Relaxed structures from a DFT study of Cr on Mo's site at the 1/2⟨111⟩ edge dislocation in Mo (Im-3m)

They can include metastable forms and reference structures, such as a clean host or a free molecule. Learned potentials proposed many of the starting structures, and made any amorphous part.

The defect in the dipole's cell (CrMo608), relaxed in PBEsol with the first 427 atoms held:
609
Lattice="39.4671 0 0 0.48 30.9928 -2.5555 0 0 7.6665" pbc="T T T"
Mo 0.737 15.525 -1.279
Mo 3.352 15.666 -1.283
Mo 16.553 15.688 -1.271
Mo 5.978 15.79 -1.285
Mo 13.926 15.808 -1.269
Mo 8.623 15.868 -1.281
Mo 11.278 15.875 -1.274
Mo 29.684 19.533 -1.282
Mo 27.104 19.623 -1.289
Mo 32.266 19.604 -1.273
Mo 24.531 19.795 -1.278
Mo 34.839 19.768 -1.281
Mo 37.435 19.928 -1.289
Mo 21.933 19.953 -1.27
Mo 0.596 20.058 -1.292
Mo 19.305 20.083 -1.265
Mo 3.249 20.169 -1.292
Mo 16.651 20.191 -1.264
Mo 5.921 20.255 -1.288
Mo 8.605 20.305 -1.281
Mo 11.294 20.31 -1.274
Mo 13.979 20.27 -1.267
Mo 27.971 24.166 -1.327
Mo 25.057 24.304 -1.307
Mo 22.265 24.427 -1.293
Mo 37.087 24.398 -1.264
Mo 19.516 24.539 -1.283
Mo 39.84 24.508 -1.276
Mo 3.116 24.606 -1.279
Mo 16.776 24.633 -1.279
Mo 5.853 24.684 -1.278
Mo 8.585 24.732 -1.278
Mo 11.314 24.739 -1.277
Mo 14.043 24.704 -1.277
Mo 28.253 28.445 -1.284
Mo 31.094 28.434 -1.273
Mo 33.944 28.545 -1.273
Mo 25.401 28.574 -1.285
Mo 22.545 28.731 -1.287
Mo 36.798 28.696 -1.271
Mo 39.632 28.833 -1.274
Mo 19.711 28.874 -1.284
Mo 2.982 28.958 -1.275
Mo 16.897 29.002 -1.282
Mo 5.782 29.067 -1.276
Mo 8.563 29.141 -1.276
Mo 14.105 29.103 -1.283
Mo 11.332 29.156 -1.281
Mo 31.349 24.154 -1.236
Mo 34.287 24.279 -1.249
Mo 7.921 9.15 -0.061
Mo 0.536 0.027 -0.001
Mo 17.433 0.123 -0.001
Mo 3.369 0.162 -0.002
Mo 6.193 0.287 -0.003
Mo 14.602 0.259 -0.001
Mo 8.998 0.365 -0.001
Mo 11.792 0.355 -0.001
Mo 37.024 4.211 -0.005
Mo 0.342 4.321 -0.009
Mo 3.151 4.448 -0.015
Mo 6.005 4.602 -0.018
Mo 14.806 4.567 0.015
Mo 11.882 4.737 0
Mo 8.942 4.756 -0.001
Mo 36.887 8.604 0.007
Mo 39.581 8.703 0.005
Mo 2.783 8.817 0
Mo 5.402 8.957 -0.021
Mo 10.372 9.237 0.008
Mo 36.768 13.08 0.011
Mo 39.395 13.207 0.009
Mo 2.541 13.349 0.006
Mo 5.145 13.5 0.004
Mo 7.76 13.626 0.002
Mo 13.021 13.609 -0.001
Mo 10.391 13.67 0
Mo 34.056 17.456 -0.006
Mo 36.662 17.604 -0.008
Mo 39.271 17.75 -0.011
Mo 2.426 17.883 -0.013
Mo 18.353 17.864 0.012
Mo 5.066 17.995 -0.012
Mo 15.719 17.981 0.014
Mo 7.724 18.072 -0.007
Mo 10.396 18.096 0.002
Mo 13.065 18.064 0.01
Mo 28.889 21.777 -0.039
Mo 31.322 21.8 0.047
Mo 26.404 21.953 -0.046
Mo 33.816 21.99 0.031
Mo 23.836 22.123 -0.01
Mo 36.407 22.143 0.001
Mo 21.19 22.253 0.002
Mo 39.064 22.264 -0.007
Mo 2.286 22.367 -0.008
Mo 15.813 22.448 0.007
Mo 18.508 22.36 0.006
Mo 4.986 22.452 -0.007
Mo 7.693 22.509 -0.004
Mo 10.401 22.529 0.001
Mo 13.109 22.507 0.004
Mo 30.154 26.221 -0.002
Mo 27.205 26.314 -0.014
Mo 33.105 26.345 0.016
Mo 24.314 26.489 -0.017
Mo 35.979 26.508 0.014
Mo 21.483 26.634 -0.013
Mo 38.8 26.642 0.008
Mo 2.124 26.756 0.004
Mo 18.688 26.756 -0.007
Mo 4.898 26.854 0.002
Mo 7.657 26.924 0.001
Mo 10.407 26.95 0
Mo 13.156 26.926 -0.003
Mo 15.914 26.857 -0.004
Mo 32.944 30.681 0
Mo 35.763 30.797 -0.001
Mo 38.594 30.931 -0.001
Mo 12.836 9.119 0.058
Mo 4.847 6.682 1.25
Mo 7.726 6.818 1.226
Mo 26.007 24.257 1.242
Mo 36.157 2.006 1.274
Mo 38.969 2.127 1.272
Mo 2.33 2.26 1.269
Mo 5.179 2.408 1.269
Mo 8.033 2.543 1.271
Mo 13.721 2.477 1.281
Mo 10.875 2.571 1.279
Mo 36.044 6.367 1.277
Mo 38.785 6.46 1.275
Mo 2.066 6.567 1.267
Mo 14.068 6.742 1.31
Mo 11.056 6.852 1.3
Mo 35.934 10.801 1.29
Mo 38.594 10.906 1.29
Mo 1.764 11.03 1.288
Mo 4.369 11.178 1.281
Mo 6.945 11.353 1.271
Mo 12.107 11.42 1.286
Mo 9.524 11.462 1.274
Mo 35.846 15.293 1.283
Mo 38.463 15.43 1.279
Mo 1.608 15.573 1.275
Mo 4.225 15.71 1.271
Mo 6.857 15.822 1.271
Mo 14.804 15.772 1.287
Mo 9.509 15.879 1.276
Mo 12.163 15.86 1.284
Mo 30.546 19.54 1.279
Mo 27.963 19.579 1.267
Mo 25.39 19.734 1.272
Mo 33.125 19.651 1.282
Mo 35.701 19.825 1.271
Mo 22.803 19.905 1.283
Mo 20.184 20.042 1.288
Mo 38.308 19.973 1.265
Mo 1.477 20.097 1.264
Mo 4.138 20.201 1.263
Mo 14.872 20.248 1.29
Mo 17.538 20.157 1.291
Mo 6.814 20.276 1.27
Mo 9.502 20.311 1.276
Mo 12.19 20.302 1.284
Mo 29.027 24.149 1.255
Mo 32.351 24.185 1.327
Mo 35.228 24.321 1.302
Mo 23.188 24.387 1.257
Mo 38.007 24.436 1.286
Mo 1.288 24.542 1.279
Mo 20.43 24.503 1.27
Mo 4.029 24.635 1.277
Mo 17.689 24.604 1.276
Mo 6.765 24.704 1.276
Mo 9.495 24.739 1.278
Mo 12.223 24.732 1.278
Mo 14.953 24.684 1.278
Mo 29.2 28.429 1.274
Mo 26.354 28.522 1.272
Mo 32.042 28.46 1.282
Mo 34.896 28.595 1.284
Mo 23.495 28.68 1.269
Mo 37.745 28.743 1.284
Mo 20.653 28.828 1.27
Mo 1.106 28.876 1.282
Mo 3.917 28.997 1.28
Mo 17.833 28.961 1.272
Mo 6.712 29.097 1.28
Mo 12.255 29.145 1.275
Mo 15.033 29.074 1.272
Mo 9.486 29.154 1.278
Mo 37.95 4.246 2.55
Mo 1.275 4.361 2.545
Mo 4.096 4.495 2.539
Mo 6.971 4.659 2.537
Mo 6.254 9.014 2.521
Mo 8.748 9.203 2.507
Mo 34.926 17.504 2.549
Mo 37.531 17.654 2.547
Mo 0.676 17.796 2.544
Mo 3.303 17.923 2.542
Mo 5.95 18.025 2.544
Mo 29.695 21.763 2.547
Mo 27.233 21.879 2.495
Mo 24.703 22.072 2.538
Mo 0.491 22.3 2.548
Mo 3.185 22.398 2.547
Mo 5.887 22.475 2.549
Mo 25.269 26.432 2.539
Mo 22.421 26.589 2.541
Mo 19.617 26.718 2.547
Mo 1.48 0.072 2.554
Mo 4.312 0.206 2.554
Mo 15.544 0.216 2.554
Mo 7.13 0.321 2.553
Mo 12.727 0.331 2.556
Mo 9.93 0.373 2.554
Mo 35.176 4.148 2.552
Mo 12.871 4.684 2.567
Mo 9.923 4.78 2.555
Mo 37.787 8.635 2.562
Mo 1.008 8.739 2.56
Mo 3.665 8.86 2.552
Mo 13.665 9.045 2.599
Mo 11.18 9.222 2.593
Mo 37.646 13.12 2.566
Mo 0.801 13.253 2.564
Mo 3.409 13.399 2.561
Mo 6.015 13.547 2.559
Mo 13.892 13.569 2.553
Mo 8.635 13.652 2.557
Mo 11.269 13.661 2.556
Mo 32.312 17.377 2.552
Mo 19.227 17.82 2.566
Mo 16.6 17.945 2.569
Mo 13.952 18.041 2.567
Mo 8.614 18.086 2.55
Mo 11.287 18.092 2.56
Mo 32.148 21.854 2.614
Mo 34.668 22.046 2.574
Mo 22.076 22.214 2.556
Mo 37.289 22.186 2.553
Mo 19.405 22.326 2.561
Mo 16.712 22.421 2.562
Mo 8.596 22.52 2.553
Mo 11.304 22.526 2.557
Mo 14.012 22.491 2.56
Mo 31.135 26.246 2.554
Mo 28.195 26.261 2.554
Mo 34.071 26.401 2.572
Mo 36.924 26.555 2.568
Mo 39.732 26.682 2.562
Mo 3.05 26.791 2.558
Mo 16.837 26.826 2.55
Mo 5.819 26.882 2.557
Mo 8.574 26.938 2.556
Mo 11.323 26.948 2.554
Mo 14.074 26.907 2.552
Mo 33.881 30.716 2.556
Mo 36.706 30.841 2.555
Mo 39.539 30.976 2.555
Mo 34.292 1.935 3.829
Mo 37.092 2.045 3.829
Mo 0.443 2.17 3.827
Mo 3.277 2.308 3.824
Mo 14.674 2.425 3.839
Mo 6.132 2.458 3.825
Mo 8.98 2.568 3.826
Mo 11.822 2.555 3.837
Mo 36.957 6.397 3.832
Mo 0.233 6.494 3.828
Mo 2.987 6.605 3.816
Mo 5.788 6.724 3.801
Mo 8.73 6.847 3.791
Mo 36.823 10.834 3.845
Mo 39.476 10.945 3.845
Mo 2.636 11.076 3.842
Mo 5.231 11.236 3.833
Mo 7.805 11.399 3.826
Mo 12.967 11.376 3.841
Mo 10.387 11.468 3.835
Mo 34.094 15.213 3.839
Mo 36.719 15.337 3.837
Mo 39.334 15.478 3.833
Mo 2.48 15.62 3.828
Mo 15.679 15.732 3.841
Mo 5.101 15.752 3.825
Mo 7.739 15.848 3.828
Mo 13.045 15.837 3.841
Mo 10.394 15.881 3.835
Mo 28.822 19.548 3.825
Mo 31.406 19.565 3.838
Mo 26.245 19.673 3.825
Mo 33.982 19.707 3.835
Mo 23.668 19.852 3.836
Mo 36.566 19.879 3.825
Mo 21.06 19.999 3.843
Mo 39.184 20.016 3.82
Mo 2.362 20.134 3.819
Mo 18.423 20.121 3.846
Mo 5.028 20.23 3.821
Mo 15.762 20.221 3.846
Mo 7.709 20.293 3.827
Mo 10.398 20.313 3.834
Mo 13.085 20.288 3.841
Mo 30.25 24.149 3.846
Mo 26.979 24.205 3.786
Mo 24.119 24.346 3.808
Mo 21.346 24.466 3.824
Mo 38.925 24.473 3.838
Mo 2.202 24.575 3.833
Mo 18.602 24.572 3.83
Mo 4.942 24.661 3.832
Mo 7.675 24.72 3.832
Mo 10.405 24.741 3.833
Mo 13.133 24.72 3.833
Mo 15.864 24.66 3.832
Mo 30.148 28.426 3.835
Mo 27.305 28.478 3.828
Mo 32.991 28.498 3.837
Mo 24.448 28.627 3.825
Mo 35.848 28.646 3.84
Mo 21.598 28.781 3.825
Mo 38.689 28.789 3.839
Mo 2.045 28.918 3.836
Mo 18.771 28.919 3.827
Mo 4.851 29.034 3.835
Mo 15.964 29.04 3.828
Mo 7.638 29.122 3.835
Mo 13.179 29.128 3.829
Mo 10.409 29.159 3.832
Mo 12.106 6.833 3.881
Mo 33.33 24.232 3.87
Mo 36.161 24.359 3.853
Mo 2.425 0.117 5.11
Mo 5.254 0.248 5.109
Mo 16.488 0.17 5.109
Mo 8.065 0.348 5.109
Mo 13.663 0.298 5.111
Mo 10.86 0.369 5.109
Mo 36.099 4.179 5.106
Mo 38.878 4.283 5.103
Mo 2.211 4.403 5.099
Mo 5.047 4.546 5.093
Mo 13.843 4.626 5.127
Mo 7.948 4.712 5.099
Mo 10.895 4.772 5.108
Mo 38.685 8.668 5.117
Mo 1.898 8.776 5.114
Mo 4.54 8.907 5.101
Mo 7.095 9.082 5.061
Mo 9.574 9.234 5.087
Mo 35.888 13.042 5.121
Mo 38.521 13.163 5.121
Mo 1.672 13.3 5.119
Mo 4.277 13.45 5.115
Mo 14.762 13.523 5.107
Mo 6.886 13.59 5.114
Mo 12.146 13.64 5.111
Mo 9.513 13.667 5.112
Mo 33.185 17.413 5.106
Mo 35.794 17.554 5.105
Mo 38.4 17.703 5.101
Mo 1.55 17.84 5.099
Mo 17.478 17.906 5.124
Mo 4.184 17.96 5.098
Mo 14.837 18.013 5.123
Mo 6.836 18.051 5.101
Mo 9.504 18.094 5.109
Mo 12.177 18.081 5.118
Mo 28.059 21.819 5.053
Mo 30.495 21.768 5.135
Mo 25.558 22.018 5.081
Mo 35.532 22.096 5.119
Mo 22.958 22.17 5.108
Mo 38.174 22.226 5.106
Mo 1.388 22.334 5.103
Mo 20.299 22.291 5.116
Mo 4.085 22.426 5.103
Mo 17.611 22.392 5.118
Mo 6.79 22.494 5.105
Mo 9.499 22.527 5.11
Mo 12.207 22.519 5.113
Mo 14.913 22.471 5.117
Mo 29.181 26.228 5.112
Mo 32.129 26.291 5.121
Mo 26.233 26.372 5.093
Mo 23.365 26.541 5.095
Mo 35.029 26.457 5.126
Mo 37.864 26.6 5.121
Mo 1.196 26.72 5.116
Mo 20.548 26.677 5.101
Mo 3.974 26.824 5.113
Mo 17.761 26.792 5.105
Mo 6.739 26.905 5.112
Mo 9.491 26.947 5.111
Mo 12.239 26.94 5.108
Mo 14.993 26.884 5.107
Mo 32.009 30.654 5.112
Mo 34.821 30.755 5.111
Mo 37.65 30.886 5.111
Mo 12.011 9.179 5.168
Mo 32.975 21.922 5.159
Mo 6.746 6.771 6.35
Mo 35.223 1.969 6.385
Mo 38.03 2.085 6.383
Mo 1.385 2.214 6.382
Mo 4.227 2.357 6.38
Mo 15.628 2.372 6.396
Mo 7.084 2.505 6.384
Mo 12.77 2.521 6.391
Mo 9.927 2.575 6.386
Mo 37.871 6.428 6.387
Mo 1.149 6.53 6.381
Mo 3.913 6.644 6.367
Mo 13.098 6.794 6.433
Mo 9.837 6.851 6.375
Mo 37.71 10.868 6.401
Mo 0.888 10.987 6.401
Mo 3.505 11.125 6.396
Mo 6.089 11.297 6.385
Mo 13.826 11.325 6.396
Mo 8.665 11.438 6.381
Mo 11.248 11.452 6.396
Mo 34.971 15.251 6.394
Mo 37.592 15.383 6.391
Mo 19.167 15.546 -1.276
Mo 25.997 4.1 0.001
Mo 28.745 4.06 -0.002
Mo 31.495 4.066 -0.003
Mo 34.253 4.121 -0.003
Mo 23.241 4.18 0.002
Mo 20.462 4.285 0.006
Mo 17.657 4.412 0.012
Mo 26.05 8.51 -0.027
Mo 28.757 8.474 -0.002
Mo 31.472 8.481 0.002
Mo 34.183 8.527 0.005
Mo 23.375 8.579 -0.024
Mo 20.676 8.673 -0.011
Mo 18 8.785 -0.004
Mo 15.369 8.926 0.015
Mo 28.78 12.902 -0.008
Mo 31.455 12.913 0.003
Mo 23.474 13.049 -0.016
Mo 26.117 12.951 -0.015
Mo 34.12 12.976 0.009
Mo 20.848 13.175 -0.013
Mo 18.235 13.318 -0.009
Mo 15.632 13.473 -0.004
Mo 28.802 17.338 -0.003
Mo 31.436 17.349 -0.004
Mo 26.179 17.428 0
Mo 23.574 17.575 0.003
Mo 20.97 17.726 0.008
Mo 30.144 30.629 -0.001
Mo 27.347 30.67 -0.002
Mo 24.531 30.785 -0.001
Mo 21.698 30.925 -0.001
Mo 30.585 1.849 1.276
Mo 25.041 1.93 1.281
Mo 27.817 1.859 1.279
Mo 33.361 1.906 1.274
Mo 22.244 2.042 1.281
Mo 19.425 2.172 1.283
Mo 16.581 2.32 1.284
Mo 25.12 6.325 1.276
Mo 27.842 6.274 1.277
Mo 30.573 6.264 1.277
Mo 33.306 6.298 1.277
Mo 22.393 6.402 1.276
Mo 19.649 6.498 1.281
Mo 16.889 6.613 1.295
Mo 25.201 10.744 1.264
Mo 27.875 10.694 1.271
Mo 30.566 10.688 1.278
Mo 33.255 10.724 1.285
Mo 22.541 10.837 1.26
Mo 19.892 10.955 1.263
Mo 17.271 11.092 1.269
Mo 14.682 11.264 1.28
Mo 27.908 15.136 1.27
Mo 30.562 15.12 1.277
Mo 25.268 15.222 1.267
Mo 33.213 15.179 1.283
Mo 22.648 15.353 1.271
Mo 20.037 15.497 1.277
Mo 17.426 15.641 1.283
Mo 21.575 8.639 2.545
Mo 18.887 8.746 2.549
Mo 27.004 12.93 2.544
Mo 24.355 13.011 2.541
Mo 21.723 13.129 2.542
Mo 19.105 13.269 2.545
Mo 18.38 0.076 2.554
Mo 26.914 4.08 2.557
Mo 29.662 4.054 2.554
Mo 32.414 4.079 2.553
Mo 21.393 4.25 2.561
Mo 24.163 4.151 2.559
Mo 18.596 4.367 2.565
Mo 15.763 4.511 2.57
Mo 26.949 8.494 2.565
Mo 29.663 8.472 2.557
Mo 32.376 8.492 2.559
Mo 35.086 8.549 2.562
Mo 24.271 8.552 2.567
Mo 16.238 8.876 2.561
Mo 29.673 12.901 2.552
Mo 32.345 12.928 2.561
Mo 35.005 13.007 2.566
Mo 16.499 13.421 2.551
Mo 29.68 17.329 2.553
Mo 27.051 17.388 2.554
Mo 24.441 17.523 2.557
Mo 21.839 17.677 2.562
Mo 28.281 30.647 2.554
Mo 31.075 30.637 2.555
Mo 25.472 30.742 2.554
Mo 22.643 30.878 2.555
Mo 28.74 1.848 3.833
Mo 25.969 1.901 3.836
Mo 31.509 1.862 3.83
Mo 23.179 2.001 3.836
Mo 20.367 2.127 3.838
Mo 17.532 2.269 3.84
Mo 26.02 6.322 3.843
Mo 28.75 6.267 3.834
Mo 31.483 6.271 3.833
Mo 34.218 6.318 3.833
Mo 23.312 6.383 3.84
Mo 20.566 6.465 3.835
Mo 17.813 6.574 3.844
Mo 26.084 10.706 3.833
Mo 28.77 10.686 3.83
Mo 31.463 10.695 3.836
Mo 34.15 10.746 3.843
Mo 23.432 10.793 3.824
Mo 20.773 10.911 3.819
Mo 18.142 11.044 3.822
Mo 15.541 11.202 3.831
Mo 28.792 15.122 3.827
Mo 31.447 15.132 3.834
Mo 26.145 15.188 3.823
Mo 23.519 15.307 3.824
Mo 20.907 15.448 3.83
Mo 18.297 15.594 3.837
Mo 15.019 6.695 3.859
Mo 19.326 0.028 5.11
Mo 25.081 4.126 5.113
Mo 27.829 4.068 5.111
Mo 30.579 4.057 5.109
Mo 33.333 4.098 5.108
Mo 22.318 4.214 5.115
Mo 19.53 4.325 5.119
Mo 16.712 4.459 5.125
Cr 25.159 8.53 5.103
Mo 27.835 8.482 5.108
Mo 30.567 8.474 5.112
Mo 33.279 8.507 5.115
Mo 22.493 8.607 5.1
Mo 35.987 8.576 5.118
Mo 19.781 8.708 5.102
Mo 17.117 8.829 5.111
Mo 14.513 8.981 5.138
Mo 27.891 12.913 5.101
Mo 30.565 12.904 5.111
Mo 33.234 12.95 5.119
Mo 25.235 12.977 5.096
Mo 22.598 13.087 5.096
Mo 19.975 13.222 5.099
Mo 17.367 13.369 5.104
Mo 30.558 17.333 5.108
Mo 27.925 17.357 5.109
Mo 25.309 17.474 5.112
Mo 22.707 17.626 5.116
Mo 20.1 17.773 5.12
Mo 29.213 30.633 5.11
Mo 26.411 30.703 5.109
Mo 23.587 30.83 5.11
Mo 20.752 30.973 5.11
Mo 29.662 1.845 6.388
Mo 26.894 1.876 6.391
Mo 32.434 1.881 6.385
Mo 24.111 1.964 6.392
Mo 21.307 2.083 6.392
Mo 18.479 2.22 6.394
Mo 26.926 6.297 6.38
Mo 29.66 6.264 6.387
Mo 32.394 6.282 6.388
Mo 35.13 6.341 6.388
Mo 21.481 6.433 6.387
Mo 24.22 6.365 6.375
Mo 18.733 6.535 6.395
Mo 15.958 6.653 6.411
Mo 26.973 10.695 6.371
Mo 29.667 10.683 6.385
Mo 32.359 10.707 6.394
Mo 24.318 10.755 6.362
Mo 35.042 10.772 6.4
Mo 21.657 10.872 6.371
Mo 19.016 10.998 6.376
Mo 16.405 11.145 6.383
Mo 29.676 15.116 6.385
Mo 27.025 15.159 6.379
Mo 32.331 15.153 6.392
Mo 24.393 15.263 6.378
Mo 21.777 15.4 6.383

The defect in the perfect supercell (CrMo215), relaxed in PBEsol with the first 40 atoms held:
216
Lattice="21.6841 0 0 10.8421 19.9182 3.8332 0 0 7.6665" pbc="T T T"
Mo 13.553 0 0
Mo 14.456 0 2.556
Mo 14.456 8.853 2.556
Mo 9.035 13.279 2.556
Mo 11.746 13.279 2.556
Mo 14.456 13.279 2.556
Mo 17.167 13.279 2.556
Mo 13.553 2.213 3.833
Mo 13.553 6.639 3.833
Mo 13.553 11.066 3.833
Mo 21.684 15.492 3.833
Mo 24.395 15.492 3.833
Mo 27.105 15.492 3.833
Mo 12.649 0 5.111
Mo 12.649 8.853 5.111
Mo 9.939 13.279 5.111
Mo 12.649 13.279 5.111
Mo 15.36 13.279 5.111
Mo 18.07 13.279 5.111
Mo 23.491 17.705 5.111
Mo 26.202 17.705 5.111
Mo 11.746 11.066 6.389
Mo 14.456 11.066 6.389
Mo 19.877 15.492 6.389
Mo 22.588 15.492 6.389
Mo 25.298 15.492 6.389
Mo 28.009 15.492 6.389
Mo 13.553 8.853 7.667
Mo 10.842 13.279 7.667
Mo 13.553 13.279 7.667
Mo 16.263 13.279 7.667
Mo 24.395 17.705 7.667
Mo 12.649 11.066 8.944
Mo 15.36 11.066 8.944
Mo 20.781 15.492 8.944
Mo 23.491 15.492 8.944
Mo 26.202 15.492 8.944
Mo 28.912 15.492 8.944
Mo 22.588 17.705 10.222
Mo 25.298 17.705 10.222
Mo 8.128 0.003 0
Mo 10.841 0.001 0
Mo 16.265 0.001 0
Mo 1.817 2.238 1.266
Mo 4.504 2.23 1.271
Mo 7.221 2.218 1.278
Mo 9.935 2.214 1.278
Mo 12.648 2.214 1.278
Mo 15.361 2.214 1.277
Mo 18.074 2.215 1.276
Mo 20.789 2.218 1.276
Mo 7.221 6.635 1.278
Mo 9.936 6.638 1.278
Mo 12.649 6.639 1.278
Mo 15.361 6.639 1.277
Mo 3.603 4.426 2.535
Mo 22.602 4.426 2.54
Mo 0.906 0.006 2.555
Mo 3.612 0.008 2.554
Mo 6.319 0.007 2.555
Mo 9.032 0.002 2.556
Mo 11.745 0.001 2.556
Mo 17.169 0.002 2.555
Mo 19.881 0.004 2.555
Mo 6.313 4.427 2.557
Mo 9.03 4.426 2.556
Mo 11.744 4.426 2.556
Mo 14.457 4.426 2.555
Mo 17.171 4.426 2.554
Mo 19.885 4.426 2.552
Mo 6.319 8.846 2.554
Mo 19.881 8.849 2.555
Mo 22.591 8.846 2.554
Mo 25.296 8.845 2.554
Mo 9.032 8.85 2.556
Mo 11.745 8.852 2.556
Mo 17.169 8.851 2.555
Mo 19.878 13.278 2.556
Mo 22.588 13.277 2.556
Mo 25.298 13.277 2.555
Mo 28.008 13.278 2.555
Mo 2.711 2.222 3.834
Mo 5.413 2.219 3.835
Mo 8.127 2.216 3.834
Mo 10.84 2.214 3.834
Mo 16.265 2.214 3.833
Mo 18.978 2.216 3.832
Mo 21.692 2.219 3.832
Mo 5.414 6.634 3.834
Mo 8.127 6.637 3.834
Mo 10.84 6.639 3.834
Mo 16.266 6.639 3.833
Mo 18.978 6.637 3.832
Mo 21.692 6.634 3.831
Mo 24.395 6.631 3.832
Mo 8.13 11.064 3.833
Mo 10.841 11.065 3.833
Mo 16.264 11.065 3.833
Mo 18.976 11.064 3.834
Mo 21.686 11.062 3.833
Mo 24.395 11.061 3.833
Mo 27.103 11.062 3.833
Mo 10.843 15.494 3.834
Mo 13.553 15.494 3.834
Mo 16.263 15.494 3.833
Mo 18.973 15.493 3.833
Mo 29.816 15.493 3.834
Mo 1.81 0.008 5.112
Mo 4.515 0.006 5.112
Mo 7.224 0.004 5.111
Mo 9.937 0.002 5.111
Mo 15.361 0.001 5.111
Mo 18.073 0.002 5.111
Mo 20.786 0.007 5.112
Mo 4.504 4.427 5.126
Mo 7.221 4.426 5.114
Mo 9.935 4.426 5.112
Mo 12.648 4.426 5.111
Mo 15.361 4.426 5.11
Mo 18.075 4.426 5.11
Mo 20.792 4.426 5.109
Mo 23.502 4.426 5.13
Mo 7.224 8.849 5.111
Mo 20.786 8.846 5.112
Mo 23.493 8.845 5.112
Mo 26.199 8.847 5.112
Mo 9.937 8.851 5.112
Mo 15.361 8.852 5.111
Mo 18.073 8.851 5.111
Mo 7.228 13.278 5.111
Mo 20.781 13.278 5.111
Mo 23.491 13.277 5.111
Mo 26.201 13.277 5.111
Mo 9.941 17.708 5.111
Mo 12.65 17.71 5.111
Mo 15.358 17.709 5.111
Mo 18.068 17.708 5.111
Mo 20.779 17.706 5.111
Mo 28.914 17.707 5.111
Mo 3.604 2.238 6.401
Mo 6.316 2.219 6.391
Mo 9.031 2.215 6.389
Mo 11.745 2.214 6.389
Mo 14.457 2.214 6.388
Mo 17.17 2.215 6.388
Mo 19.884 2.218 6.388
Mo 22.602 2.23 6.396
Mo 3.604 6.616 6.4
Mo 6.317 6.634 6.391
Mo 9.031 6.638 6.389
Mo 11.745 6.639 6.389
Mo 14.457 6.639 6.388
Mo 17.17 6.638 6.388
Mo 19.884 6.635 6.388
Mo 22.602 6.623 6.395
Mo 6.323 11.063 6.389
Mo 9.034 11.064 6.389
Mo 17.168 11.065 6.389
Mo 19.879 11.063 6.389
Mo 22.589 11.062 6.389
Mo 25.298 11.061 6.388
Mo 9.036 15.493 6.389
Mo 11.746 15.494 6.389
Mo 14.456 15.494 6.389
Mo 17.166 15.493 6.389
Mo 0.005 0.007 7.667
Mo 2.711 0.01 7.666
Mo 5.416 0.007 7.666
Mo 18.977 0.003 7.666
Cr 2.711 4.426 7.666
Mo 5.391 4.426 7.667
Mo 8.125 4.426 7.668
Mo 10.839 4.426 7.667
Mo 13.553 4.426 7.666
Mo 16.266 4.426 7.666
Mo 18.981 4.426 7.665
Mo 21.714 4.427 7.665
Mo 5.417 8.846 7.666
Mo 8.128 8.85 7.667
Mo 18.977 8.85 7.667
Mo 21.689 8.846 7.667
Mo 24.395 8.843 7.667
Mo 10.841 8.851 7.667
Mo 16.265 8.852 7.666
Mo 8.131 13.278 7.666
Mo 18.974 13.278 7.667
Mo 21.685 13.277 7.666
Mo 24.395 13.277 7.666
Mo 27.105 13.277 7.666
Mo 10.844 17.709 7.667
Mo 13.553 17.709 7.667
Mo 16.262 17.709 7.666
Mo 18.972 17.707 7.666
Mo 21.683 17.706 7.666
Mo 27.106 17.706 7.666
Mo 29.818 17.707 7.667
Mo 4.504 6.623 8.937
Mo 18.074 6.638 8.943
Mo 20.79 6.634 8.942
Mo 23.501 6.615 8.932
Mo 7.226 11.063 8.944
Mo 9.937 11.065 8.944
Mo 18.072 11.064 8.944
Mo 20.783 11.063 8.944
Mo 23.492 11.062 8.944
Mo 26.201 11.062 8.944
Mo 9.939 15.493 8.945
Mo 12.649 15.494 8.944
Mo 15.36 15.494 8.944
Mo 18.07 15.493 8.944
Mo 11.747 17.709 10.222
Mo 14.456 17.709 10.222
Mo 17.165 17.708 10.222
Mo 19.876 17.707 10.222
Mo 28.01 17.706 10.222
Mo 30.721 17.708 10.222
